Relaxed structures from a DFT study of these cases:
- a 2-atom Rh cluster on α-cristobalite SiO2(101) with 4.9 Si-CH3 per nm²
- a single Rh adatom on α-cristobalite SiO2(101) with 4.9 Si-CH3 per nm²
- a 3-atom Rh cluster on α-cristobalite SiO2(101) with 4.9 Si-CH3 per nm²
- a 4-atom Rh cluster on α-cristobalite SiO2(101) with 4.9 Si-CH3 per nm²
- a 5-atom Rh cluster on α-cristobalite SiO2(101) with 4.9 Si-CH3 per nm²
- a 6-atom Rh cluster on α-cristobalite SiO2(101) with 4.9 Si-CH3 per nm²

They can include metastable forms and reference structures, such as a clean host or a free molecule. Learned potentials proposed many of the starting structures, and made any amorphous part.

A slab (C8H32O56Rh3Si32, net moment 1 μB), relaxed in r2SCAN+rVV10 with the first 40 atoms held:
131
Lattice="12.8567 0 0 -2.0524 12.6918 0 0 0 27.8" pbc="T T F"
H 7.08 2.814 2
H 3.353 5.987 2
H -0.375 9.16 2
H 8.755 12.333 2
H 1.73 0.184 2.474
H 10.859 3.357 2.474
H 7.132 6.53 2.474
H 3.405 9.703 2.474
O 5.86 1.102 3.332
O 2.133 4.275 3.332
O 11.262 7.448 3.332
O 7.535 10.621 3.332
Si 6.589 2.542 3.355
Si 2.862 5.715 3.355
Si -0.866 8.888 3.355
Si 8.264 12.061 3.355
Si 2.254 0.294 3.843
O 9.266 0.518 3.774
Si 11.383 3.467 3.843
O 5.539 3.691 3.774
Si 7.656 6.64 3.843
O 1.812 6.864 3.774
Si 3.929 9.813 3.843
O 10.942 10.037 3.774
O 0 2.816 3.898
O 9.129 5.989 3.898
O 5.402 9.162 3.898
O 1.675 12.335 3.898
Si 5.232 0.017 4.345
O 2.383 1.84 4.29
Si 1.505 3.19 4.345
O 11.512 5.013 4.29
Si 10.634 6.363 4.345
O 7.785 8.186 4.29
Si 6.907 9.536 4.345
O 4.058 11.359 4.29
O 7.806 2.577 4.414
O 4.078 5.75 4.414
O 0.351 8.923 4.414
O 9.48 12.096 4.414
Si 9.103 1.722 4.835
Si 5.375 4.891 4.842
Si 1.648 8.065 4.842
Si 10.779 11.238 4.841
O 10.409 2.674 4.865
O 6.679 5.848 4.865
O 2.952 9.019 4.866
O -0.776 12.196 4.867
O 5.317 0.626 5.848
O 1.573 3.788 5.843
O 10.656 6.994 5.848
O 6.87 10.203 5.806
O 8.902 1.12 6.313
O 5.185 4.27 6.317
O 1.441 7.463 6.324
O 10.607 10.629 6.328
Si 6.5 9.882 7.339
Si 4.858 0.329 7.369
Si 1.129 3.537 7.37
Si 10.268 6.735 7.401
O 5.833 8.423 7.442
O 2.062 11.591 7.377
O 0.375 2.119 7.487
O 9.545 5.297 7.466
O 11.093 0.591 7.698
Si 9.623 1.27 7.745
O 7.396 3.767 7.702
O 3.666 6.943 7.653
Si 2.192 7.591 7.749
O 3.806 1.465 7.83
Si 5.913 4.405 7.753
O 0.095 4.689 7.8
O -0.08 10.107 7.778
Si -1.534 10.797 7.761
O 5.462 10.977 7.907
O 9.27 7.864 7.976
O 9.796 2.813 8.198
O 6.048 5.949 8.199
O 2.333 9.135 8.208
O 7.866 9.997 8.163
O -1.384 12.347 8.195
Si 12.543 0.941 8.338
Si 8.849 4.13 8.34
Si 5.114 7.272 8.322
Si 1.412 10.463 8.338
O 6.085 0.36 8.431
O 2.396 3.592 8.375
O 11.569 6.794 8.362
O 8.7 0.522 8.827
O 5.012 3.618 8.838
Si 3.67 2.707 8.866
Si -0.033 5.903 8.868
O 1.312 6.811 8.855
O 10.372 10.111 8.894
Si 5.36 12.232 8.928
Si 8.997 9.142 8.955
C 12.304 1.355 10.13
C 8.651 4.611 10.109
C 4.889 7.7 10.096
C 1.32 11.013 10.095
H 11.574 2.161 10.233
H 8.082 5.542 10.178
H 4.37 8.653 10.215
H 0.623 11.848 10.193
Rh 9.188 11.245 10.546
H 2.292 11.343 10.469
H 0.37 1.661 10.628
C 3.435 2.132 10.6
H 9.608 4.764 10.608
C -0.232 5.252 10.578
H 4.292 6.923 10.581
H 5.849 7.771 10.613
H 2.576 1.468 10.697
H 8.103 3.837 10.653
H 11.767 4.583 10.661
H 0.968 10.199 10.732
C 5.321 11.751 10.703
H 11.907 0.515 10.752
H 0.663 4.683 10.844
H 11.096 8.064 10.768
H 4.319 1.581 10.931
H 4.594 10.969 10.959
Rh 8.58 8.941 11.137
H 3.293 2.977 11.276
H -0.354 6.054 11.307
H 6.838 9.436 11.342
H 5.122 12.632 11.341
H 10.009 6.878 11.539
C 10.287 7.939 11.49
Rh 7.034 11.05 11.504
H 10.626 8.28 12.478

A slab (C8H32O56Rh3Si32, net moment 3 μB), relaxed in PBEsol with the first 40 atoms held:
131
Lattice="12.8567 0 0 -2.0524 12.6918 0 0 0 27.8" pbc="T T F"
H 7.08 2.814 2
H 3.353 5.987 2
H -0.375 9.16 2
H 8.755 12.333 2
H 1.73 0.184 2.474
H 10.859 3.357 2.474
H 7.132 6.53 2.474
H 3.405 9.703 2.474
O 5.86 1.102 3.332
O 2.133 4.275 3.332
O 11.262 7.448 3.332
O 7.535 10.621 3.332
Si 6.589 2.542 3.355
Si 2.862 5.715 3.355
Si -0.866 8.888 3.355
Si 8.264 12.061 3.355
Si 2.254 0.294 3.843
O 9.266 0.518 3.774
Si 11.383 3.467 3.843
O 5.539 3.691 3.774
Si 7.656 6.64 3.843
O 1.812 6.864 3.774
Si 3.929 9.813 3.843
O 10.942 10.037 3.774
O 0 2.816 3.898
O 9.129 5.989 3.898
O 5.402 9.162 3.898
O 1.675 12.335 3.898
Si 5.232 0.017 4.345
O 2.383 1.84 4.29
Si 1.505 3.19 4.345
O 11.512 5.013 4.29
Si 10.634 6.363 4.345
O 7.785 8.186 4.29
Si 6.907 9.536 4.345
O 4.058 11.359 4.29
O 7.806 2.577 4.414
O 4.078 5.75 4.414
O 0.351 8.923 4.414
O 9.48 12.096 4.414
Si 10.786 11.241 4.845
Si 9.105 1.72 4.854
O 10.415 2.673 4.881
Si 5.378 4.892 4.855
O 6.687 5.847 4.881
Si 1.651 8.064 4.853
O 2.959 9.021 4.882
O -0.768 12.199 4.881
O 5.268 0.605 5.862
O 1.547 3.806 5.852
O 10.665 6.975 5.855
O 6.951 10.13 5.865
O 8.88 1.136 6.346
O 5.163 4.3 6.346
O 1.431 7.465 6.34
O 10.609 10.624 6.328
Si 4.749 0.389 7.382
O 0.221 2.159 7.408
Si 1.011 3.57 7.363
O 9.375 5.279 7.396
Si 10.128 6.709 7.361
O 5.586 8.466 7.38
Si 6.381 9.874 7.363
O 1.919 11.665 7.49
O 10.998 0.592 7.841
Si 9.535 1.288 7.822
O 3.726 1.582 7.765
Si 5.807 4.464 7.827
O -0.01 4.76 7.772
Si 2.08 7.625 7.818
O 9.078 7.873 7.788
Si -1.612 10.834 7.803
O 5.376 11.075 7.776
O 7.265 3.758 7.873
O 3.526 6.896 7.875
O -0.166 10.12 7.927
O 2.279 9.183 8.232
O -1.465 12.395 8.193
O 9.7 2.837 8.283
O 5.983 6.022 8.254
Si 12.479 1.006 8.383
Si 8.753 4.163 8.407
Si 5.013 7.328 8.395
Si 1.334 10.495 8.449
O 5.969 0.438 8.455
O 2.216 3.596 8.453
O 11.33 6.766 8.454
O 7.559 9.864 8.494
O 10.189 10.087 8.795
O 8.582 0.535 8.891
Si 3.54 2.745 8.895
O 4.829 3.743 8.899
Si -0.195 5.929 8.895
O 1.09 6.932 8.895
Si 8.916 9.058 8.894
Si 5.225 12.254 8.896
C 12.376 1.533 10.157
C 8.672 4.742 10.158
H 7.943 5.562 10.243
C 4.947 7.891 10.153
H 11.647 2.348 10.304
H 4.114 8.599 10.286
C 1.333 10.93 10.255
H 9.642 5.106 10.528
H 5.872 8.398 10.466
H 0.447 11.641 10.497
H 0.496 1.884 10.55
C 3.366 2.071 10.602
C -0.359 5.291 10.617
C 8.911 8.441 10.644
H 2.225 11.475 10.6
C 5.065 11.614 10.618
H 11.847 0.631 10.733
H 2.58 1.294 10.676
H 11.679 4.566 10.724
H 9.6 7.583 10.71
H 4.288 10.843 10.717
H 8.34 3.921 10.813
H 4.776 7.033 10.822
H 1.301 9.972 10.843
H 4.318 1.614 10.915
H 0.577 4.795 10.919
H 7.906 8.093 10.931
H 6.026 11.174 10.93
Rh 9.881 10.625 11.021
H 3.128 2.873 11.318
H -0.54 6.125 11.314
H 4.834 12.436 11.314
Rh -0.623 10.48 11.494
H 9.225 9.071 11.597
Rh -1.715 12.614 11.614

A slab (C8H32O56Rh3Si32, net moment 3 μB), relaxed in rev-vdW-DF2 with the first 40 atoms held:
131
Lattice="12.8567 0 0 -2.0524 12.6918 0 0 0 27.8" pbc="T T F"
H 7.08 2.814 2
H 3.353 5.987 2
H -0.375 9.16 2
H 8.755 12.333 2
H 1.73 0.184 2.474
H 10.859 3.357 2.474
H 7.132 6.53 2.474
H 3.405 9.703 2.474
O 5.86 1.102 3.332
O 2.133 4.275 3.332
O 11.262 7.448 3.332
O 7.535 10.621 3.332
Si 6.589 2.542 3.355
Si 2.862 5.715 3.355
Si -0.866 8.888 3.355
Si 8.264 12.061 3.355
Si 2.254 0.294 3.843
O 9.266 0.518 3.774
Si 11.383 3.467 3.843
O 5.539 3.691 3.774
Si 7.656 6.64 3.843
O 1.812 6.864 3.774
Si 3.929 9.813 3.843
O 10.942 10.037 3.774
O 0 2.816 3.898
O 9.129 5.989 3.898
O 5.402 9.162 3.898
O 1.675 12.335 3.898
Si 5.232 0.017 4.345
O 2.383 1.84 4.29
Si 1.505 3.19 4.345
O 11.512 5.013 4.29
Si 10.634 6.363 4.345
O 7.785 8.186 4.29
Si 6.907 9.536 4.345
O 4.058 11.359 4.29
O 7.806 2.577 4.414
O 4.078 5.75 4.414
O 0.351 8.923 4.414
O 9.48 12.096 4.414
Si 9.103 1.716 4.859
O 10.416 2.672 4.892
Si 5.376 4.889 4.861
O 6.688 5.846 4.891
Si 1.649 8.061 4.857
O 2.961 9.019 4.892
Si 10.783 11.237 4.857
O -0.766 12.197 4.891
O 1.545 3.827 5.85
O 5.277 0.623 5.86
O 10.676 6.978 5.856
O 6.949 10.144 5.864
O 8.866 1.104 6.34
O 5.144 4.277 6.344
O 1.415 7.44 6.336
O 10.594 10.623 6.346
O 0.243 2.108 7.342
Si 4.733 0.367 7.369
Si 0.998 3.548 7.354
O 9.374 5.254 7.379
Si 10.12 6.693 7.354
O 5.605 8.435 7.359
Si 6.373 9.864 7.358
O 1.912 11.629 7.416
O 11.001 0.546 7.823
Si 9.535 1.248 7.813
O 3.688 1.542 7.772
O 7.266 3.71 7.844
Si 5.806 4.423 7.822
O -0.053 4.707 7.799
O 3.534 6.858 7.844
Si 2.083 7.589 7.808
O 9.051 7.852 7.761
Si -1.625 10.799 7.83
O 5.34 11.042 7.782
O -0.173 10.084 7.936
O 2.288 9.151 8.22
O 9.717 2.804 8.255
O 5.994 5.984 8.252
O -1.469 12.359 8.257
Si 12.482 0.99 8.356
Si 8.756 4.124 8.383
Si 5.021 7.295 8.374
Si 1.345 10.473 8.416
O 5.936 0.403 8.471
O 2.195 3.574 8.46
O 11.315 6.752 8.462
O 7.554 9.868 8.49
O 10.191 10.037 8.833
O 8.572 0.507 8.884
Si 3.52 2.716 8.901
O 4.826 3.701 8.896
Si -0.21 5.905 8.907
O 1.094 6.888 8.885
Si 8.897 9.027 8.883
Si 5.206 12.229 8.905
C 12.338 1.649 10.088
H 11.65 2.507 10.123
C 8.653 4.672 10.149
C 4.925 7.861 10.137
C 1.367 10.965 10.21
H 7.877 5.444 10.259
H 4.078 8.551 10.261
H 0.474 11.604 10.434
H 0.445 1.973 10.515
H 9.598 5.082 10.527
H 5.832 8.381 10.472
H 2.261 11.527 10.514
C 3.346 2.048 10.616
C 8.847 8.339 10.611
C 5.077 11.589 10.636
H 11.799 0.841 10.702
H 2.555 1.285 10.697
C -0.357 5.308 10.652
H 9.662 7.608 10.723
H 4.321 10.802 10.749
H 8.372 3.817 10.784
H 11.679 4.596 10.803
H 4.757 6.997 10.798
H 7.894 7.821 10.795
H 1.329 10.038 10.822
H 4.293 1.583 10.93
H 6.051 11.175 10.939
H 0.581 4.816 10.953
Rh 9.799 10.691 11.124
H 3.119 2.857 11.327
H -0.517 6.166 11.324
H 4.833 12.408 11.331
H 8.941 9.024 11.526
Rh -0.766 10.543 11.84
Rh -1.861 12.669 11.814

A slab (C8H32O56Rh3Si32, net moment 3 μB), relaxed in PBEsol with the first 40 atoms held:
131
Lattice="12.8567 0 0 -2.0524 12.6918 0 0 0 27.8" pbc="T T F"
H 7.08 2.814 2
H 3.353 5.987 2
H -0.375 9.16 2
H 8.755 12.333 2
H 1.73 0.184 2.474
H 10.859 3.357 2.474
H 7.132 6.53 2.474
H 3.405 9.703 2.474
O 5.86 1.102 3.332
O 2.133 4.275 3.332
O 11.262 7.448 3.332
O 7.535 10.621 3.332
Si 6.589 2.542 3.355
Si 2.862 5.715 3.355
Si -0.866 8.888 3.355
Si 8.264 12.061 3.355
Si 2.254 0.294 3.843
O 9.266 0.518 3.774
Si 11.383 3.467 3.843
O 5.539 3.691 3.774
Si 7.656 6.64 3.843
O 1.812 6.864 3.774
Si 3.929 9.813 3.843
O 10.942 10.037 3.774
O 0 2.816 3.898
O 9.129 5.989 3.898
O 5.402 9.162 3.898
O 1.675 12.335 3.898
Si 5.232 0.017 4.345
O 2.383 1.84 4.29
Si 1.505 3.19 4.345
O 11.512 5.013 4.29
Si 10.634 6.363 4.345
O 7.785 8.186 4.29
Si 6.907 9.536 4.345
O 4.058 11.359 4.29
O 7.806 2.577 4.414
O 4.078 5.75 4.414
O 0.351 8.923 4.414
O 9.48 12.096 4.414
Si 1.652 8.067 4.848
Si 9.106 1.718 4.856
O 10.414 2.675 4.882
Si 5.379 4.892 4.854
O 6.687 5.848 4.882
O 2.961 9.019 4.883
Si 10.781 11.238 4.856
O -0.768 12.194 4.881
O 5.27 0.623 5.854
O 1.543 3.799 5.855
O 10.673 6.963 5.86
O 6.951 10.154 5.851
O 8.892 1.125 6.346
O 5.16 4.308 6.348
O 1.448 7.457 6.335
O 10.572 10.643 6.346
Si 4.739 0.364 7.366
O 0.262 2.088 7.393
Si 1.018 3.515 7.362
O 9.383 5.266 7.411
Si 10.135 6.696 7.366
O 5.689 8.44 7.379
Si 6.429 9.883 7.362
O 1.916 11.636 7.41
Si 9.541 1.265 7.827
O 3.712 1.547 7.782
Si 5.812 4.441 7.827
O -0.037 4.679 7.788
Si 2.123 7.643 7.793
O 9.105 7.866 7.798
Si -1.632 10.786 7.827
O 5.374 11.031 7.8
O 11.006 0.574 7.859
O 7.271 3.738 7.855
O 3.573 6.932 7.859
O -0.171 10.089 7.866
O 2.267 9.185 8.237
O 9.702 2.816 8.285
O 5.996 5.994 8.284
O -1.474 12.337 8.283
O 5.958 0.402 8.441
Si 12.493 0.972 8.403
Si 8.755 4.14 8.407
Si 5.067 7.327 8.382
O 7.636 9.921 8.447
Si 1.31 10.508 8.42
O 2.219 3.575 8.452
O 11.352 6.735 8.454
O 1.131 6.85 8.835
O 8.575 0.508 8.882
Si 3.542 2.721 8.903
O 4.836 3.712 8.889
Si -0.199 5.869 8.88
Si 8.951 9.063 8.9
O 10.253 10.036 8.882
Si 5.213 12.23 8.9
C 4.985 7.936 10.135
H 4.182 8.739 10.128
C 12.411 1.55 10.154
H 11.684 2.372 10.243
C 8.656 4.704 10.163
C 1.254 11.021 10.187
H 7.825 5.418 10.275
H 0.327 11.578 10.393
H 0.528 1.907 10.521
H 9.575 5.205 10.5
H 5.932 8.367 10.495
H 2.105 11.663 10.462
C 3.37 2.087 10.623
C -0.281 5.278 10.637
C 8.778 8.44 10.627
C 5.03 11.617 10.629
H 2.597 1.311 10.708
H 7.997 7.673 10.725
H 12.079 0.729 10.808
H 8.462 3.849 10.828
H 0.323 4.366 10.76
H 4.701 7.037 10.776
H 1.28 10.123 10.837
H 4.187 10.918 10.754
H 4.325 1.647 10.949
H 11.535 5.021 10.897
H 5.953 11.101 10.939
H 9.732 7.999 10.957
Rh 1.274 7.044 11.053
H 3.126 2.91 11.314
H 8.541 9.269 11.313
H 4.875 12.463 11.316
H -0.035 5.949 11.585
Rh 3.331 8.015 11.78
Rh 1.538 7.777 13.285

A slab (C8H32O56Rh3Si32, net moment 3 μB), relaxed in rev-vdW-DF2 with the first 40 atoms held:
131
Lattice="12.8567 0 0 -2.0524 12.6918 0 0 0 27.8" pbc="T T F"
H 7.08 2.814 2
H 3.353 5.987 2
H -0.375 9.16 2
H 8.755 12.333 2
H 1.73 0.184 2.474
H 10.859 3.357 2.474
H 7.132 6.53 2.474
H 3.405 9.703 2.474
O 5.86 1.102 3.332
O 2.133 4.275 3.332
O 11.262 7.448 3.332
O 7.535 10.621 3.332
Si 6.589 2.542 3.355
Si 2.862 5.715 3.355
Si -0.866 8.888 3.355
Si 8.264 12.061 3.355
Si 2.254 0.294 3.843
O 9.266 0.518 3.774
Si 11.383 3.467 3.843
O 5.539 3.691 3.774
Si 7.656 6.64 3.843
O 1.812 6.864 3.774
Si 3.929 9.813 3.843
O 10.942 10.037 3.774
O 0 2.816 3.898
O 9.129 5.989 3.898
O 5.402 9.162 3.898
O 1.675 12.335 3.898
Si 5.232 0.017 4.345
O 2.383 1.84 4.29
Si 1.505 3.19 4.345
O 11.512 5.013 4.29
Si 10.634 6.363 4.345
O 7.785 8.186 4.29
Si 6.907 9.536 4.345
O 4.058 11.359 4.29
O 7.806 2.577 4.414
O 4.078 5.75 4.414
O 0.351 8.923 4.414
O 9.48 12.096 4.414
Si 9.104 1.715 4.86
O 10.415 2.674 4.892
Si 5.377 4.889 4.859
O 6.689 5.846 4.892
Si 1.65 8.062 4.86
O 2.962 9.018 4.893
Si 10.778 11.235 4.861
O -0.767 12.193 4.891
O 6.958 10.173 5.849
O 5.268 0.637 5.854
O 1.556 3.81 5.854
O 10.669 6.98 5.856
O 8.877 1.104 6.344
O 5.146 4.283 6.345
O 10.558 10.62 6.344
O 1.442 7.445 6.351
O 5.68 8.429 7.326
Si 4.729 0.364 7.364
O 0.266 2.082 7.377
Si 1.014 3.518 7.354
O 9.386 5.257 7.394
Si 10.119 6.703 7.357
Si 6.414 9.882 7.351
O 1.923 11.619 7.39
O 11.013 0.541 7.831
Si 9.547 1.24 7.819
O 3.686 1.535 7.793
O 7.279 3.705 7.833
Si 5.819 4.418 7.817
O -0.058 4.68 7.761
Si 2.118 7.618 7.818
O 9.072 7.861 7.794
O -0.17 10.055 7.845
Si -1.631 10.763 7.82
O 5.345 11.018 7.801
O 3.574 6.905 7.877
O 9.723 2.798 8.266
O 6.019 5.979 8.252
O 2.272 9.167 8.261
O -1.452 12.321 8.259
O 5.947 0.408 8.448
Si 12.501 0.951 8.38
Si 8.764 4.119 8.387
O 11.341 6.754 8.443
Si 5.086 7.314 8.353
Si 1.31 10.494 8.406
O 2.207 3.586 8.461
O 7.608 9.911 8.461
O 8.58 0.49 8.883
Si 3.532 2.723 8.911
O 4.841 3.702 8.892
Si -0.218 5.866 8.861
O 1.128 6.83 8.874
Si 8.935 9.058 8.906
O 10.244 10.03 8.883
Si 5.202 12.226 8.904
C 12.393 1.518 10.14
C 5.066 7.954 10.099
H 4.285 8.76 10.12
H 11.636 2.309 10.234
C 8.647 4.673 10.153
C 1.209 11.052 10.164
H 7.796 5.36 10.272
H 0.323 11.69 10.301
H 6.025 8.38 10.418
H 0.489 1.908 10.523
H 9.549 5.194 10.502
H 2.092 11.626 10.477
C 3.366 2.098 10.642
C -0.329 5.247 10.608
C 8.796 8.424 10.638
C 5.027 11.618 10.642
H 2.592 1.327 10.742
H 8.05 7.627 10.747
H 12.087 0.678 10.782
H 8.474 3.805 10.806
H 0.515 4.575 10.835
H 11.604 4.678 10.795
H 4.797 7.091 10.77
H 1.121 10.177 10.831
H 4.18 10.93 10.78
H 5.947 11.096 10.947
H 4.322 1.659 10.965
H 9.771 8.023 10.954
Rh 1.37 7.084 11.183
H 3.129 2.927 11.326
H 8.535 9.241 11.328
H 4.885 12.47 11.325
H -0.368 6.054 11.405
Rh 3.401 8.112 11.898
Rh 1.58 7.934 13.403

A slab (C8H32O56Rh4Si32), relaxed in r2SCAN+rVV10 with the first 40 atoms held:
132
Lattice="12.8567 0 0 -2.0524 12.6918 0 0 0 27.8" pbc="T T F"
H 7.08 2.814 2
H 3.353 5.987 2
H -0.375 9.16 2
H 8.755 12.333 2
H 1.73 0.184 2.474
H 10.859 3.357 2.474
H 7.132 6.53 2.474
H 3.405 9.703 2.474
O 5.86 1.102 3.332
O 2.133 4.275 3.332
O 11.262 7.448 3.332
O 7.535 10.621 3.332
Si 6.589 2.542 3.355
Si 2.862 5.715 3.355
Si -0.866 8.888 3.355
Si 8.264 12.061 3.355
Si 2.254 0.294 3.843
O 9.266 0.518 3.774
Si 11.383 3.467 3.843
O 5.539 3.691 3.774
Si 7.656 6.64 3.843
O 1.812 6.864 3.774
Si 3.929 9.813 3.843
O 10.942 10.037 3.774
O 0 2.816 3.898
O 9.129 5.989 3.898
O 5.402 9.162 3.898
O 1.675 12.335 3.898
Si 5.232 0.017 4.345
O 2.383 1.84 4.29
Si 1.505 3.19 4.345
O 11.512 5.013 4.29
Si 10.634 6.363 4.345
O 7.785 8.186 4.29
Si 6.907 9.536 4.345
O 4.058 11.359 4.29
O 7.806 2.577 4.414
O 4.078 5.75 4.414
O 0.351 8.923 4.414
O 9.48 12.096 4.414
Si 9.104 1.718 4.844
Si 5.376 4.896 4.839
Si 1.65 8.07 4.83
Si 10.777 11.238 4.843
O 10.407 2.674 4.865
O 6.682 5.845 4.866
O 2.956 9.018 4.865
O -0.775 12.192 4.864
O 5.306 0.642 5.832
O 10.666 7.004 5.827
O 1.528 3.788 5.869
O 6.937 10.111 5.859
O 8.915 1.095 6.317
O 5.15 4.318 6.325
O 1.442 7.457 6.303
O 10.566 10.627 6.319
O 2.032 11.493 7.229
Si 4.798 0.243 7.311
Si 10.249 6.632 7.339
O 0.346 2.013 7.37
Si 1.107 3.433 7.394
O 9.65 5.138 7.351
O 5.899 8.23 7.399
Si 6.506 9.731 7.369
O 7.41 3.837 7.613
O 3.642 6.968 7.688
Si 2.175 7.616 7.724
O -0.115 10.055 7.723
O 11.061 0.533 7.799
Si 9.576 1.166 7.788
O 3.699 1.295 7.82
Si 5.88 4.308 7.759
Si -1.59 10.711 7.77
O 9.15 7.681 7.888
O 5.4 10.785 7.892
O 0.118 4.551 8.028
O 2.319 9.137 8.213
O 9.686 2.696 8.3
Si 8.857 4.091 8.301
O 11.528 6.721 8.311
Si 1.364 10.449 8.269
O -1.463 12.245 8.274
O 6.025 0.229 8.365
Si 12.544 0.904 8.357
O 2.395 3.384 8.394
Si 5.082 7.233 8.394
O 7.764 9.836 8.382
O 5.836 5.784 8.456
O 5.13 3.266 8.714
O 8.64 0.32 8.789
O 1.204 6.866 8.782
O 10.369 9.878 8.817
Si 3.704 2.516 8.906
Si -0.093 5.878 8.937
Si 9.035 8.961 8.888
Si 5.264 12.079 8.873
C 8.668 4.694 10.03
H 8.13 5.643 10.049
C 1.255 11.015 10.02
C 12.474 1.533 10.089
C 5.073 7.956 10.107
H 11.741 2.341 10.152
H 4.288 8.713 10.164
H 0.369 11.633 10.167
H 6.032 8.457 10.285
H 2.126 11.585 10.344
H 0.582 1.933 10.422
H 9.631 4.835 10.526
C 3.567 1.78 10.606
H 8.091 3.975 10.617
Rh 4.328 5.746 10.595
C 8.84 8.45 10.647
C 5.071 11.593 10.638
H 2.868 0.947 10.654
Rh 2.636 3.912 10.71
C -0.472 5.656 10.744
H 1.165 10.138 10.668
H 12.174 0.749 10.788
Rh 1.899 6.216 10.78
H 8.017 7.754 10.808
H 4.223 10.928 10.804
H 4.569 1.426 10.866
H -0.721 4.616 10.967
H 11.527 6.287 11.003
H 9.756 7.968 10.995
H 5.971 11.081 10.985
H 4.943 7.358 11.096
H 8.671 9.326 11.278
H 4.934 12.48 11.261
H 3.331 2.446 11.525
H 0.284 5.903 11.581
Rh 3.129 5.29 12.654

A slab (C8H32O56Rh4Si32), relaxed in r2SCAN+rVV10 with the first 40 atoms held:
132
Lattice="12.8567 0 0 -2.0524 12.6918 0 0 0 27.8" pbc="T T F"
H 7.08 2.814 2
H 3.353 5.987 2
H -0.375 9.16 2
H 8.755 12.333 2
H 1.73 0.184 2.474
H 10.859 3.357 2.474
H 7.132 6.53 2.474
H 3.405 9.703 2.474
O 5.86 1.102 3.332
O 2.133 4.275 3.332
O 11.262 7.448 3.332
O 7.535 10.621 3.332
Si 6.589 2.542 3.355
Si 2.862 5.715 3.355
Si -0.866 8.888 3.355
Si 8.264 12.061 3.355
Si 2.254 0.294 3.843
O 9.266 0.518 3.774
Si 11.383 3.467 3.843
O 5.539 3.691 3.774
Si 7.656 6.64 3.843
O 1.812 6.864 3.774
Si 3.929 9.813 3.843
O 10.942 10.037 3.774
O 0 2.816 3.898
O 9.129 5.989 3.898
O 5.402 9.162 3.898
O 1.675 12.335 3.898
Si 5.232 0.017 4.345
O 2.383 1.84 4.29
Si 1.505 3.19 4.345
O 11.512 5.013 4.29
Si 10.634 6.363 4.345
O 7.785 8.186 4.29
Si 6.907 9.536 4.345
O 4.058 11.359 4.29
O 7.806 2.577 4.414
O 4.078 5.75 4.414
O 0.351 8.923 4.414
O 9.48 12.096 4.414
Si 9.105 1.72 4.842
Si 5.377 4.896 4.84
Si 1.647 8.067 4.839
Si 10.776 11.238 4.842
O 10.409 2.674 4.864
O 6.684 5.845 4.865
O 2.953 9.018 4.866
O -0.775 12.191 4.865
O 5.263 0.629 5.842
O 10.676 6.982 5.839
O 6.937 10.155 5.842
O 1.582 3.782 5.853
O 8.908 1.118 6.321
O 5.162 4.317 6.326
O 1.423 7.468 6.321
O 10.554 10.633 6.318
Si 4.734 0.343 7.34
Si 10.181 6.686 7.345
O 5.756 8.355 7.326
Si 6.431 9.822 7.341
O 0.328 2.072 7.397
Si 1.065 3.501 7.353
O 9.492 5.23 7.386
O 1.932 11.607 7.369
O 7.33 3.776 7.743
O 3.587 6.963 7.743
O 11.038 0.58 7.816
Si 9.561 1.234 7.791
O 3.687 1.496 7.772
Si 5.849 4.409 7.78
O 0.02 4.666 7.753
Si 2.121 7.621 7.765
O 9.122 7.81 7.805
O -0.175 10.072 7.782
Si -1.637 10.756 7.782
O 5.362 10.938 7.823
O 2.243 9.158 8.232
O -1.471 12.3 8.236
O 9.7 2.775 8.269
Si 8.798 4.125 8.348
O 5.954 5.937 8.32
Si 1.297 10.477 8.342
O 5.967 0.354 8.391
Si 12.525 0.946 8.365
O 11.425 6.749 8.383
Si 5.056 7.299 8.358
O 7.658 9.883 8.397
O 2.278 3.566 8.452
O 8.595 0.439 8.807
O 4.943 3.571 8.808
Si -0.156 5.86 8.836
O 1.171 6.826 8.827
O 10.268 9.992 8.835
Si 3.596 2.68 8.893
Si 8.961 9.033 8.867
Si 5.221 12.19 8.856
H 4.298 8.941 9.88
C 5.016 8.124 10.004
C 12.453 1.51 10.121
C 8.644 4.698 10.094
C 1.171 11.004 10.102
H 7.868 5.464 10.162
H 5.986 8.562 10.248
H 0.451 11.817 10.208
H 11.572 2.136 10.274
H 0.473 2.095 10.41
Rh 2.119 5.316 10.369
H 11.741 4.38 10.487
H 9.568 5.12 10.491
C -0.384 5.191 10.539
H 2.124 11.337 10.514
H 4.09 0.983 10.584
C 3.565 1.946 10.589
C 8.782 8.425 10.595
C 5.047 11.664 10.612
H 8.344 3.868 10.738
H 7.977 7.698 10.706
H 0.823 10.161 10.705
H 12.374 0.655 10.796
H 4.217 10.979 10.783
Rh 4.464 5.883 10.87
H 9.711 7.943 10.91
H 5.961 11.167 10.943
H 2.579 1.78 11.024
H 4.625 7.662 10.987
H 0.494 4.695 11.081
H -0.747 5.951 11.232
H 4.899 12.543 11.244
H 4.267 2.554 11.26
H 8.59 9.254 11.28
Rh 3.358 3.989 11.983
Rh 2.756 6.264 12.535
